Relaxed structures: Fm-3m Rh2P(110) on P42/mnm RuO2(100)

2 cells of Rh2P(110) on 3 of RuO2(100), with [001] along [01-1]; the film is strained by −0.5% and −2.0% in the plane and +1.4% along its normal. The learned potential PET-MAD placed the film on the substrate, for up to three pairs of terminations. DFT then relaxed up to 6 Å on each side of the interface, with the rest of the substrate held and the rest of the film rigid, and the same atoms of each slab alone.

The interface (36 O, 12 P, 24 Rh and 18 Ru atoms), relaxed in r2SCAN+rVV10:
90
Lattice="3.1103 4.4686 0 -6.2205 4.4686 0 0 0 38.4" pbc="T T F"
O -0.001 1.589 7.05
O -3.111 6.058 7.05
O -0.001 6.058 7.05
Ru -1.556 2.157 7.979
Ru -4.666 6.625 7.979
Ru -1.556 6.625 7.979
O -3.109 3.132 8.824
O 0.001 3.132 8.824
O -3.109 7.601 8.824
O -4.665 5.34 9.351
O -1.555 5.34 9.351
O 1.555 5.34 9.351
Ru 0 0.006 10.22
Ru -3.11 4.475 10.22
Ru 0 4.475 10.22
O -4.665 3.604 11.088
O -1.554 3.604 11.088
O 1.556 3.604 11.088
O 0.001 1.369 11.599
O -3.11 5.838 11.599
O 0.001 5.838 11.599
Ru -1.555 2.234 12.463
Ru 1.555 2.234 12.463
Ru -1.555 6.703 12.463
O -3.11 3.104 13.332
O 0 3.104 13.332
O -3.11 7.572 13.332
O -4.665 5.338 13.828
O -1.555 5.338 13.828
O 1.555 5.338 13.828
Ru -3.111 4.466 14.695
Ru -0.002 4.468 14.69
Ru -3.111 8.935 14.691
O 1.556 3.6 15.549
O -4.67 3.597 15.555
O -1.553 3.594 15.553
O -0.01 1.355 16.071
O -3.103 5.818 16.083
O -0.007 5.826 16.071
Ru -1.571 2.247 16.935
Ru 1.548 2.247 16.92
Ru -1.546 6.715 16.945
O -0.013 3.119 17.748
O -3.11 3.168 17.736
O -3.103 7.604 17.738
O -4.659 5.43 18.342
O -1.531 5.414 18.411
O 1.538 5.382 18.359
Ru -0.01 4.422 19.133
Ru -6.196 4.469 19.092
Ru -3.116 4.507 19.183
O -4.632 3.493 19.805
O 1.619 3.311 20.02
O -1.675 3.434 19.969
Rh -2.139 1.738 21.359
P 1.734 4.039 21.518
Rh -3.549 6.185 21.493
Rh -5.273 4.095 21.627
Rh -0.721 4.057 21.624
P -1.316 6.289 21.726
Rh -0.598 0.769 23.526
Rh -3.635 2.964 23.548
Rh 1.02 2.98 23.466
P -4.472 5.218 23.51
P -1.325 2.954 23.606
Rh -2.143 5.209 23.608
Rh -2.129 1.855 25.533
Rh -5.227 4.105 25.494
Rh -0.557 4.084 25.514
P 1.775 4.103 25.496
Rh -3.704 6.347 25.515
P -1.357 6.332 25.527
Rh -0.576 0.743 27.485
Rh -3.687 2.977 27.485
P -1.347 2.982 27.479
Rh 0.992 2.984 27.485
P -4.458 5.217 27.479
Rh -2.118 5.219 27.485
Rh -2.122 1.862 29.422
Rh -5.232 4.096 29.422
Rh -0.573 4.1 29.421
Rh -3.683 6.334 29.421
P 1.763 4.1 29.461
P -1.348 6.334 29.461
P -1.344 2.984 31.332
P -4.454 5.218 31.332
Rh -0.575 0.746 31.361
Rh -3.685 2.98 31.361
Rh 1 2.989 31.365
Rh -2.11 5.223 31.365

The strained slab of Fm-3m Rh2P(110) alone (12 P and 24 Rh atoms), relaxed in r2SCAN+rVV10:
36
Lattice="3.1103 4.4686 0 -6.2205 4.4686 0 0 0 23.04" pbc="T T F"
Rh -2.118 1.88 6.627
Rh -5.228 4.115 6.627
Rh -0.593 4.096 6.627
P 1.755 4.105 6.648
Rh -3.703 6.33 6.627
P -1.356 6.339 6.648
Rh -0.582 0.752 8.574
Rh -3.693 2.986 8.574
P -1.356 2.987 8.55
Rh 0.98 2.987 8.574
P -4.466 5.222 8.55
Rh -2.13 5.222 8.574
Rh -2.128 1.874 10.532
Rh -5.239 4.109 10.532
Rh -0.586 4.097 10.532
P 1.753 4.103 10.531
Rh -3.696 6.332 10.533
P -1.357 6.338 10.531
Rh -0.588 0.747 12.499
Rh -3.698 2.981 12.499
P -1.358 2.987 12.494
Rh 0.981 2.989 12.5
P -4.469 5.221 12.494
Rh -2.129 5.223 12.5
Rh -2.133 1.866 14.437
Rh -5.243 4.1 14.437
Rh -0.584 4.104 14.436
Rh -3.695 6.338 14.436
P 1.752 4.104 14.476
P -1.359 6.338 14.476
P -1.355 2.988 16.347
P -4.465 5.222 16.347
Rh -0.586 0.75 16.376
Rh -3.696 2.985 16.376
Rh 0.989 2.993 16.38
Rh -2.122 5.227 16.38
